Relaxed structures from a DFT study of an O vacancy near the interface of amorphous Al2O3 on amorphous InGaZnO4

They can include metastable forms and reference structures, such as a clean host or a free molecule. Learned potentials proposed many of the starting structures, and made any amorphous part.

A reaction's end (Al52Ga20H2In20O157Zn20), relaxed in r2SCAN:
271
Lattice="11 0 0 0 11 0 0 0 25.6374" pbc="T T T"
O 7.569 9.469 0.195
Ga 8.342 3.744 0.309
O 0.329 9.929 0.274
In 2.594 3.863 0.527
O 5.768 7.124 0.645
Zn 3.662 0.24 0.687
Zn 6.979 0.233 0.787
H 3.921 9.56 0.819
In 3.66 7.491 0.995
In 9.411 9.113 1.008
Ga 5.701 5.242 1.069
O 9.023 5.327 1.079
O 5.827 3.207 1.175
In 0.004 6.17 1.179
O 1.481 7.792 1.155
O 3.846 5.358 1.319
O 9.08 2.684 1.649
Zn 10.964 2.934 1.707
O 0.352 1.003 1.763
O 3.242 1.998 1.758
Zn 1.42 9.605 1.918
O 0.999 4.483 2.141
O 5.573 0.214 2.389
O 8.637 10.671 2.366
Ga 5.459 2.07 2.517
O 9.585 7.567 2.481
H 2.668 10.39 2.533
O 6.348 5.595 2.869
Zn 8.407 5.813 2.902
Ga 10.221 0.351 3.045
O 4.209 7.849 3.043
Ga 2.751 1.973 3.547
Zn 8.657 2.885 3.521
O 0.207 9.752 3.506
O 0.936 6.709 3.644
O 6.953 2.063 3.719
In 4.118 9.945 3.706
O 4.469 2.745 3.956
Zn 4.934 4.729 3.974
Ga 1.281 4.871 3.97
Ga 10.602 7.972 3.968
In 7.27 10.944 4.139
O 1.427 2.985 4.246
O 9.273 4.552 4.222
Zn 2.78 7.135 4.177
In 5.983 7.367 4.268
O 9.922 1.473 4.464
O 3.131 5.21 4.551
O 5.913 9.426 4.574
O 2.844 0.5 4.668
O 7.887 6.948 4.979
O 2.809 8.809 5.137
Zn 1.391 10.125 5.061
O 8.678 10.043 5.434
Ga 5.732 2.478 5.463
O 6.173 4.288 5.487
Zn 0.086 2.938 5.67
O 10.602 8.121 5.76
O 0.817 4.928 5.897
In 8.245 5.036 5.945
O 6.635 0.977 5.971
O 4.984 6.822 6.076
In 2.768 4.137 6.447
In 9.663 0.542 6.456
O 4.191 2.448 6.6
In 8.621 8.253 6.605
O 0.665 10.738 6.736
Zn 2.841 0.96 6.809
Zn 0.249 6.554 6.755
In 3.809 8.278 6.929
O 9.712 2.623 7.031
O 1.515 2.536 7.118
O 4.154 10.388 7.239
Zn 5.632 5.415 7.355
O 9.36 6.311 7.377
O 1.682 7.702 7.62
In 6.333 10.836 7.661
O 7.399 4.432 7.773
O 6.996 8.819 7.795
Ga 0.751 9.324 7.926
O 3.979 4.569 8.085
O 8.404 0.41 8.154
In 8.063 2.56 8.515
Ga 4.386 2.716 8.555
O 10.057 9.035 8.634
O 6.056 1.885 8.659
In 0.238 3.032 8.762
O 3.304 1.168 9.036
Zn 8.501 5.512 9.021
O 4.148 8.348 9.019
Ga 3.841 10.258 9.149
O 5.905 6.139 9.233
O 1.923 9.783 9.336
O 10.917 1.132 9.555
O 9.43 3.815 9.625
Zn 2.22 7.645 9.6
In 6.264 8.167 9.657
O 5.654 10.397 9.79
O 1.678 3.888 9.983
In 9.339 10.927 10.005
Zn 1.647 0.569 10.056
Ga 9.95 7.889 10.144
O 8.286 7.057 10.223
Ga 4.65 5.291 10.271
O 4.518 3.418 10.373
O 0.462 6.925 10.375
Zn 6.094 1.265 10.556
O 8.049 1.512 10.584
O 3.179 6.417 10.743
Ga 2.864 3.013 11.19
O 9.741 9.361 11.304
In 1.19 5.324 11.582
O 2.192 1.389 11.677
In 9.207 2.843 11.705
O 3.382 9.34 11.818
O 5.896 8.48 11.942
O 5.427 5.915 11.967
Zn 7.508 6.259 11.955
Ga 4.221 7.495 11.959
O 5.215 1.212 12.239
O 10.978 3.657 12.246
O 8.137 4.527 12.384
Zn 4.993 10.318 12.373
O 2.831 4.245 12.525
O 10.127 1.055 12.742
Ga 0.95 1.249 13.018
Ga 9.804 8.924 13.099
O 8.309 7.734 13.207
Ga 2.298 9.106 13.315
Zn 4.367 4.891 13.403
O 0.559 8.266 13.408
O 3.277 7.338 13.503
O 0.589 5.602 13.629
Ga 5.937 2.031 13.68
O 7.791 2.171 13.753
Ga 6.701 8.431 13.751
O 1.545 10.742 13.902
O 5.886 3.84 14.003
Al 0.088 3.975 14.041
Al 7.774 4.046 14.043
O 6.261 10.183 14.052
O 1.02 2.494 14.325
Al 0.673 6.97 14.637
O 9.509 9.931 14.586
In 9.33 1.07 14.769
O 9.464 3.774 14.828
O 7.5 5.564 15.03
O 3.132 9.224 15.099
O 5.765 7.596 15.213
O 4.153 5.687 15.336
Al 3.671 7.499 15.316
O 5.343 1.442 15.374
O 10.234 7.232 15.602
Al 1.966 10.434 15.64
O 2 6.766 15.737
Al 6.213 10.921 15.658
O 3.103 3.389 15.833
Al 5.857 5.672 15.811
Al 8.672 6.483 16.043
Al 9.857 8.971 16.045
Al 1.439 2.507 16.074
O 0.696 4.254 16.074
Al 2.481 5.039 16.076
O 7.855 0.302 16.214
O 2.28 0.986 16.314
Al 4.626 2.749 16.416
O 8.219 8.24 16.36
O 0.49 9.663 16.381
O 10.569 1.861 16.467
Al 9.86 3.565 16.655
O 5.78 4.088 16.771
O 5.563 9.744 16.79
Al 6.541 8.208 16.925
O 8.112 2.796 17.233
O 8.968 5.136 17.185
O 3.993 7.66 17.285
O 6.687 6.377 17.357
Al 7.32 4.312 17.614
O 2.76 10.157 17.715
Al 7.934 1.14 17.771
O 2.551 5.203 17.85
Al 4.223 9.306 17.845
O 4.332 1.925 17.937
O 1.574 2.572 18.066
Al 1.016 9.579 18.094
Al 2.668 1.045 18.153
Al 2.768 6.868 18.325
O 10.355 3.508 18.497
Al 10.922 1.786 18.647
Al 1.194 4.296 18.645
O 1.411 7.941 18.572
O 10.23 9.093 18.595
O 6.523 0.524 18.652
O 6.774 8.486 18.71
O 0.902 0.203 18.848
O 9.357 0.813 18.762
O 0.161 5.74 18.916
Al 7.244 6.775 19.138
Al 9.497 5.035 19.217
O 7.511 4.725 19.327
O 8.98 6.822 19.332
Al 10.73 7.434 19.288
Al 5.156 1.504 19.48
O 4.589 9.343 19.631
Al 9.525 10.31 19.675
Al 6.423 9.96 19.79
O 3.37 0.886 19.905
O 3.514 6.723 19.927
O 1.927 4.23 20.348
O 5.998 6.374 20.35
O 0.485 1.921 20.463
O 6.036 2.788 20.467
O 8.033 10.169 20.516
Al 1.019 0.21 20.738
Al 4.892 7.756 20.716
Al 6.205 4.611 20.788
O 5.602 0.341 20.89
O 2.102 9.762 20.871
O 9.816 4.696 20.952
Al 3 5.466 21.047
O 0.133 7.482 21.022
Al 3.799 10.467 20.962
O 10.479 10.399 21.113
O 6.249 8.764 21.449
Al 1.349 2.995 21.492
O 4.423 4.564 21.64
Al 6.637 1.645 21.834
Al 0.103 5.776 21.812
Al 1.698 8.173 21.776
O 3.661 8.231 21.983
O 1.873 6.279 22.138
Al 7.633 9.602 22.139
O 8.311 2.325 22.274
O 7.245 4.836 22.304
Al 8.926 4.168 22.396
O 2.742 2.45 22.517
O 1.053 0.481 22.567
O 0.492 3.975 22.655
O 3.913 10.921 22.789
Al 4.185 3.371 22.933
Al 10.653 10.26 22.893
O 7.029 0.089 23.012
O 9.102 9.079 23.012
O 5.656 2.401 23.143
O 9.847 5.929 23.107
Al 2.526 0.856 23.348
O 0.806 8.876 23.284
O 5.079 6.396 23.612
Al 4.184 7.857 23.598
Al 6.639 5.729 23.715
Al 9.335 7.455 23.766
Al 5.406 10.79 23.759
Al 8.746 1.715 23.9
O 10.057 0.543 24.23
O 9.377 3.527 24.225
O 7.638 7.138 24.195
O 5.402 9.068 24.206
Al 0.157 3.969 24.352
O 4.082 3.442 24.709
O 2.831 7.931 24.693
O 2.214 0.544 25.026
Al 5.754 2.613 25.029
Al 1.096 8.4 25.006
O 6.738 4.575 25.104
O 5.277 0.779 25.245
O 7.549 1.95 25.209
O 1.044 5.191 25.226
O 10.329 7.677 25.237
Al 6.586 8.184 25.184
O 0.683 2.619 25.393
Al 0.499 0.772 25.548

A reaction's end (Al52Ga20H2In20O157Zn20), relaxed in HSE06:
271
Lattice="11 0 0 0 11 0 0 0 25.6374" pbc="T T T"
O 7.616 9.415 0.198
Ga 8.318 3.742 0.272
O 0.372 9.912 0.269
In 2.53 3.834 0.463
O 5.695 7.054 0.566
Zn 7.099 0.238 0.749
Zn 3.546 0.573 0.774
Ga 5.709 5.201 1.043
O 8.969 5.329 1.04
In 3.53 7.227 1.003
In 9.462 9.098 1.013
H 5.087 9.586 0.974
O 5.847 3.213 1.148
O 1.447 7.736 1.142
In 10.947 6.145 1.151
O 3.842 5.216 1.301
H 5.391 9.03 1.363
O 9.044 2.695 1.622
Zn 10.95 2.912 1.637
O 0.333 0.995 1.7
O 3.029 2.178 1.742
Zn 1.667 9.723 1.845
O 0.889 4.496 2.166
O 5.858 0.377 2.307
O 8.715 10.62 2.373
O 9.617 7.543 2.464
Ga 5.778 2.171 2.587
O 6.326 5.583 2.84
Zn 8.381 5.822 2.882
Ga 10.287 0.305 3.025
O 4.15 7.703 2.957
O 0.338 9.74 3.411
In 3.937 9.914 3.392
Zn 8.833 2.89 3.539
Ga 2.8 2.042 3.55
O 0.982 6.706 3.684
O 7.11 2.154 3.865
O 4.562 2.708 3.899
Ga 10.685 7.99 3.898
Zn 4.928 4.724 3.974
Ga 1.263 4.877 3.981
In 7.213 10.926 4.081
O 9.264 4.617 4.226
Zn 2.802 7.109 4.237
In 5.907 7.402 4.224
O 1.492 3.03 4.308
O 5.765 9.456 4.277
O 10.038 1.448 4.438
O 2.813 0.514 4.576
O 3.138 5.184 4.57
O 7.789 6.973 4.948
O 2.834 8.832 5.082
Zn 1.407 10.133 5.05
O 8.607 10.073 5.394
Ga 5.745 2.489 5.49
O 6.136 4.312 5.513
Zn 0.144 2.928 5.715
O 10.549 8.15 5.683
O 6.53 0.908 5.926
O 0.825 4.95 5.931
In 8.195 5.081 5.91
O 4.956 6.887 6.06
In 9.647 0.535 6.401
In 2.759 4.149 6.456
In 8.574 8.26 6.508
O 4.192 2.467 6.591
Zn 2.883 0.978 6.696
Zn 0.227 6.611 6.705
O 0.624 10.727 6.706
In 3.79 8.354 6.89
O 9.737 2.583 7.019
O 1.549 2.527 7.152
O 4.124 10.445 7.232
Zn 5.605 5.449 7.346
O 9.327 6.366 7.318
O 1.663 7.768 7.6
O 7.421 4.449 7.747
In 6.349 10.858 7.662
O 7.012 8.845 7.77
Ga 0.757 9.383 7.956
O 8.414 0.433 8.118
O 3.98 4.569 8.067
In 8.087 2.578 8.486
O 6.084 1.916 8.647
Ga 4.398 2.733 8.56
O 10.085 9.089 8.697
In 0.262 3.002 8.785
Zn 8.538 5.533 8.975
O 4.15 8.397 8.973
O 3.357 1.205 9.141
Ga 3.851 10.31 9.125
O 5.897 6.171 9.226
O 1.947 9.825 9.347
O 10.946 1.135 9.621
O 9.442 3.806 9.587
Zn 2.241 7.678 9.577
In 6.247 8.188 9.618
O 5.679 10.404 9.747
In 9.364 10.908 9.948
O 1.69 3.898 9.977
Zn 1.68 0.579 10.14
O 8.316 7.05 10.216
Ga 9.963 7.911 10.176
Ga 4.676 5.324 10.303
O 4.537 3.46 10.368
O 0.485 6.956 10.395
Zn 6.127 1.254 10.544
O 8.09 1.484 10.572
O 3.212 6.472 10.737
Ga 2.886 3.032 11.173
O 9.732 9.383 11.331
In 1.232 5.357 11.566
O 2.197 1.442 11.749
In 9.201 2.833 11.682
Zn 7.528 6.249 11.945
O 5.885 8.507 11.941
O 3.37 9.366 11.885
O 5.443 5.944 11.979
Ga 4.223 7.529 11.984
O 5.281 1.218 12.248
O 10.951 3.719 12.154
O 8.144 4.504 12.396
Zn 4.983 10.34 12.426
O 2.858 4.293 12.479
O 10.163 1.162 12.843
Ga 0.99 1.298 13.118
Ga 9.792 8.908 13.113
O 8.29 7.734 13.204
Zn 4.372 4.915 13.416
O 0.553 8.26 13.444
Ga 2.283 9.113 13.366
O 3.288 7.339 13.529
Ga 5.952 2.045 13.71
O 0.623 5.584 13.652
O 7.8 2.191 13.829
Ga 6.686 8.428 13.757
Al 0.017 3.982 13.903
O 5.888 3.852 14.007
O 1.534 10.76 13.963
Al 7.783 4.054 14.064
O 6.249 10.174 14.083
O 1.052 2.638 14.354
O 9.497 9.917 14.594
Al 0.672 6.95 14.661
In 9.312 1.048 14.807
O 9.502 3.864 14.844
O 7.491 5.56 15.052
O 3.099 9.209 15.133
O 5.764 7.595 15.226
Al 3.665 7.489 15.341
O 5.334 1.44 15.388
O 4.156 5.683 15.364
O 10.219 7.21 15.604
Al 1.95 10.423 15.704
Al 6.2 10.917 15.683
Al 5.856 5.66 15.836
O 1.996 6.741 15.759
O 3.094 3.389 15.885
Al 9.845 8.947 16.041
Al 1.41 2.524 16.125
Al 2.51 5.041 16.142
Al 8.663 6.462 16.072
O 7.842 0.28 16.238
O 2.248 0.994 16.336
O 10.547 1.867 16.409
Al 4.615 2.735 16.446
O 0.725 4.253 16.411
O 8.218 8.22 16.385
O 0.461 9.646 16.415
Al 9.868 3.56 16.683
O 5.775 4.071 16.787
O 5.551 9.737 16.808
Al 6.532 8.198 16.937
O 8.103 2.772 17.233
O 8.945 5.114 17.213
O 3.984 7.661 17.304
O 6.673 6.371 17.369
Al 7.314 4.28 17.626
O 2.734 10.145 17.709
Al 7.933 1.123 17.789
O 2.616 5.215 17.905
Al 4.209 9.305 17.859
O 4.317 1.895 17.954
O 1.547 2.52 18.133
Al 0.986 9.556 18.127
Al 2.647 1.028 18.178
Al 2.775 6.877 18.365
O 10.303 3.464 18.542
Al 1.143 4.308 18.503
O 1.4 7.924 18.597
O 10.218 9.063 18.632
O 6.52 0.508 18.67
Al 10.917 1.778 18.747
O 6.761 8.471 18.722
O 9.357 0.79 18.776
O 0.881 0.171 18.893
O 0.117 5.729 18.88
Al 7.223 6.757 19.147
Al 9.476 5.014 19.233
O 7.479 4.699 19.336
Al 10.709 7.405 19.304
O 8.953 6.796 19.362
Al 5.141 1.468 19.491
O 4.578 9.325 19.642
Al 9.517 10.287 19.693
Al 6.414 9.937 19.804
O 3.369 0.842 19.914
O 3.497 6.742 19.974
O 1.872 4.25 20.314
O 5.976 6.356 20.355
O 0.464 1.877 20.527
O 6.008 2.763 20.471
O 8.022 10.154 20.53
Al 4.884 7.74 20.748
Al 1.001 0.166 20.775
Al 6.176 4.589 20.778
O 5.599 0.314 20.902
O 2.084 9.725 20.879
O 9.792 4.682 20.968
Al 2.973 5.443 21.036
O 0.131 7.433 21.031
Al 3.782 10.422 20.976
O 10.46 10.36 21.137
Al 1.348 3.011 21.456
O 6.242 8.748 21.459
O 4.394 4.529 21.628
Al 6.618 1.62 21.821
Al 0.105 5.738 21.822
Al 1.695 8.134 21.78
O 3.656 8.257 22.013
O 1.88 6.265 22.16
Al 7.622 9.587 22.152
O 8.282 2.304 22.253
O 7.211 4.817 22.293
Al 8.881 4.143 22.385
O 2.717 2.418 22.487
O 1.04 0.405 22.602
O 0.509 3.978 22.639
O 3.902 10.905 22.788
Al 4.167 3.326 22.907
Al 10.643 10.198 22.907
O 7.031 0.08 23.029
O 9.091 9.041 23.012
O 5.625 2.341 23.138
O 9.857 5.891 23.136
Al 2.514 0.836 23.333
O 0.808 8.815 23.298
O 5.052 6.416 23.566
Al 4.2 7.901 23.623
Al 6.599 5.723 23.693
Al 9.325 7.422 23.77
Al 5.388 10.812 23.765
Al 8.71 1.67 23.866
O 10.021 0.502 24.223
O 9.342 3.497 24.192
O 7.622 7.109 24.182
O 5.428 9.089 24.22
Al 0.111 3.973 24.313
O 4.058 3.409 24.679
O 2.905 8.063 24.801
O 2.201 0.558 25.015
Al 5.724 2.58 25.016
Al 1.093 8.399 25.033
O 6.714 4.543 25.055
O 7.52 1.905 25.18
O 1.023 5.16 25.222
O 10.319 7.668 25.233
Al 6.592 8.159 25.187
O 5.18 0.763 25.265
O 0.633 2.606 25.331
Al 0.467 0.754 25.502

A reaction's end (Al52Ga20H2In20O157Zn20), relaxed in HSE06:
271
Lattice="11 0 0 0 11 0 0 0 25.6374" pbc="T T T"
O 7.561 9.443 0.203
Ga 8.334 3.739 0.282
O 0.305 9.911 0.253
In 2.594 3.863 0.514
O 5.751 7.123 0.615
Zn 6.901 0.191 0.728
Zn 3.652 0.286 0.683
H 3.888 9.541 0.807
Ga 5.682 5.25 1.048
O 9.018 5.32 1.049
In 3.653 7.498 0.971
In 9.4 9.088 1.005
In 10.994 6.149 1.145
O 1.469 7.774 1.131
O 5.805 3.208 1.16
O 3.831 5.37 1.282
O 9.07 2.699 1.633
O 0.326 0.982 1.733
O 3.159 2.047 1.729
Zn 10.962 2.917 1.655
Zn 1.421 9.598 1.881
O 0.962 4.481 2.148
O 5.515 0.231 2.311
O 8.663 10.611 2.401
Ga 5.532 2.067 2.513
O 9.61 7.545 2.468
H 2.668 10.414 2.515
O 6.334 5.61 2.85
Zn 8.402 5.791 2.868
Ga 10.239 0.323 3.038
O 4.214 7.855 3.02
Ga 2.769 1.981 3.526
Zn 8.692 2.859 3.515
O 0.24 9.737 3.497
O 6.995 2.001 3.701
O 0.978 6.713 3.656
In 4.123 9.948 3.661
O 4.506 2.716 3.927
Ga 10.639 7.96 3.941
Zn 4.954 4.707 3.969
Ga 1.31 4.875 3.958
In 7.312 10.923 4.148
O 9.227 4.551 4.22
Zn 2.814 7.133 4.177
In 5.971 7.377 4.25
O 1.484 3.003 4.278
O 9.958 1.453 4.455
O 3.158 5.205 4.548
O 5.929 9.436 4.487
O 2.862 0.499 4.634
O 7.85 6.959 4.986
Zn 1.419 10.121 5.049
O 2.847 8.816 5.127
Ga 5.726 2.458 5.465
O 6.184 4.256 5.471
O 8.68 10.055 5.472
Zn 0.11 2.954 5.679
O 10.582 8.111 5.729
O 0.839 4.938 5.887
In 8.215 5.058 5.926
O 6.628 0.96 5.962
O 5 6.852 6.075
In 2.772 4.12 6.424
In 9.694 0.542 6.453
O 4.197 2.436 6.591
In 8.614 8.242 6.575
Zn 0.255 6.569 6.732
O 0.678 10.725 6.726
Zn 2.857 0.965 6.787
In 3.815 8.297 6.92
O 9.739 2.6 7.033
O 1.527 2.54 7.132
O 4.175 10.402 7.226
Zn 5.622 5.434 7.371
O 9.359 6.323 7.351
O 1.688 7.731 7.619
In 6.369 10.842 7.662
O 7.408 4.448 7.757
O 7.037 8.833 7.811
O 3.981 4.556 8.037
Ga 0.776 9.349 7.95
O 8.428 0.43 8.146
In 8.077 2.571 8.491
Ga 4.405 2.731 8.55
O 6.082 1.905 8.662
O 10.096 9.067 8.682
In 0.256 3.009 8.778
Zn 8.536 5.517 8.998
O 4.167 8.371 8.995
O 3.336 1.185 9.063
Ga 3.869 10.285 9.118
O 5.902 6.155 9.254
O 1.964 9.805 9.342
O 10.956 1.123 9.587
O 9.432 3.794 9.6
Zn 2.248 7.667 9.597
In 6.261 8.177 9.647
O 5.678 10.401 9.76
O 1.677 3.904 9.979
In 9.371 10.918 9.975
Zn 1.688 0.569 10.113
O 8.319 7.048 10.226
Ga 9.966 7.907 10.173
Ga 4.684 5.315 10.335
O 4.519 3.452 10.359
O 0.488 6.955 10.405
Zn 6.134 1.244 10.553
O 8.09 1.484 10.59
O 3.214 6.459 10.753
Ga 2.87 3.039 11.172
O 9.74 9.379 11.328
In 1.226 5.358 11.578
O 2.195 1.436 11.722
In 9.198 2.839 11.696
O 5.891 8.499 11.945
O 3.376 9.36 11.882
O 5.443 5.939 12.002
Zn 7.532 6.256 11.961
Ga 4.225 7.525 11.994
O 5.273 1.22 12.249
O 10.949 3.724 12.17
O 8.138 4.509 12.397
Zn 4.983 10.339 12.425
O 2.855 4.289 12.485
O 10.164 1.149 12.824
Ga 0.99 1.293 13.099
Ga 9.799 8.913 13.115
O 8.297 7.741 13.207
Zn 4.365 4.907 13.432
O 0.555 8.262 13.443
Ga 2.286 9.113 13.363
O 3.282 7.341 13.532
Ga 5.955 2.043 13.707
O 0.629 5.59 13.66
O 7.805 2.191 13.816
Ga 6.693 8.434 13.762
Al 0.029 3.986 13.924
O 5.89 3.849 14.012
O 1.542 10.762 13.95
Al 7.782 4.057 14.065
O 6.255 10.181 14.078
O 1.055 2.623 14.34
O 9.502 9.924 14.595
Al 0.672 6.959 14.668
In 9.319 1.054 14.8
O 9.498 3.859 14.838
O 7.492 5.568 15.046
O 3.109 9.218 15.127
O 5.765 7.6 15.222
Al 3.667 7.497 15.341
O 5.339 1.445 15.386
O 4.157 5.689 15.362
O 10.22 7.221 15.609
Al 1.959 10.432 15.693
Al 6.207 10.924 15.679
Al 5.858 5.668 15.832
O 1.999 6.753 15.764
O 3.099 3.396 15.868
Al 9.848 8.959 16.05
Al 1.416 2.528 16.111
Al 2.502 5.044 16.131
Al 8.66 6.474 16.07
O 7.848 0.291 16.231
O 2.257 1.002 16.326
O 10.552 1.873 16.405
Al 4.619 2.745 16.438
O 0.723 4.259 16.356
O 8.215 8.233 16.377
O 0.471 9.657 16.402
Al 9.871 3.568 16.673
O 5.778 4.081 16.784
O 5.554 9.745 16.8
Al 6.531 8.205 16.933
O 8.107 2.783 17.227
O 8.95 5.123 17.204
O 3.989 7.671 17.293
O 6.681 6.378 17.362
Al 7.318 4.29 17.624
O 2.738 10.157 17.7
Al 7.934 1.136 17.782
Al 4.211 9.316 17.848
O 4.319 1.91 17.948
O 2.609 5.217 17.893
O 1.552 2.535 18.113
Al 0.994 9.569 18.115
Al 2.653 1.042 18.169
Al 2.773 6.883 18.344
O 10.315 3.479 18.527
Al 1.152 4.312 18.521
O 1.405 7.937 18.585
O 10.219 9.077 18.607
O 6.519 0.523 18.659
Al 10.921 1.789 18.729
O 6.754 8.476 18.716
O 9.361 0.804 18.763
O 0.885 0.184 18.88
O 0.127 5.74 18.87
Al 7.23 6.765 19.142
Al 9.482 5.027 19.221
O 7.489 4.716 19.331
O 8.961 6.811 19.343
Al 10.714 7.418 19.288
Al 5.144 1.486 19.487
O 4.578 9.345 19.628
Al 9.523 10.301 19.676
Al 6.412 9.954 19.793
O 3.368 0.86 19.905
O 3.513 6.741 19.943
O 1.879 4.252 20.31
O 5.989 6.369 20.356
O 0.471 1.896 20.508
O 6.017 2.782 20.462
O 8.026 10.162 20.506
Al 4.89 7.755 20.719
Al 1.003 0.185 20.765
Al 6.185 4.604 20.786
O 5.6 0.335 20.894
O 2.083 9.742 20.87
O 9.806 4.689 20.951
Al 2.978 5.457 21.017
O 0.126 7.455 21.014
Al 3.78 10.439 20.964
O 10.459 10.383 21.124
O 6.242 8.77 21.441
Al 1.347 3.019 21.462
O 4.396 4.551 21.624
Al 6.625 1.649 21.822
Al 0.104 5.756 21.806
Al 1.685 8.153 21.769
O 3.66 8.258 21.976
O 1.875 6.278 22.128
Al 7.627 9.605 22.128
O 8.293 2.326 22.261
O 7.227 4.83 22.3
Al 8.909 4.17 22.389
O 2.717 2.44 22.501
O 1.04 0.435 22.586
O 0.499 3.985 22.642
O 3.895 10.924 22.775
Al 4.165 3.357 22.913
Al 10.634 10.236 22.899
O 7.03 0.091 23.005
O 9.082 9.067 23.008
O 5.637 2.394 23.127
O 9.841 5.918 23.099
Al 2.507 0.85 23.342
O 0.776 8.84 23.274
O 5.078 6.418 23.587
Al 4.175 7.871 23.586
Al 6.624 5.729 23.704
Al 5.393 10.798 23.722
Al 9.329 7.443 23.752
Al 8.723 1.705 23.88
O 10.027 0.529 24.215
O 9.366 3.519 24.202
O 7.632 7.13 24.181
O 5.398 9.081 24.192
Al 0.147 3.947 24.33
O 4.068 3.439 24.686
O 2.82 7.93 24.676
O 2.199 0.531 25.018
Al 5.741 2.62 25.008
Al 1.081 8.384 24.993
O 6.72 4.576 25.095
O 5.258 0.781 25.209
O 7.531 1.956 25.189
O 1.038 5.148 25.226
O 10.313 7.662 25.229
Al 6.575 8.176 25.157
O 0.655 2.593 25.361
Al 0.478 0.753 25.522
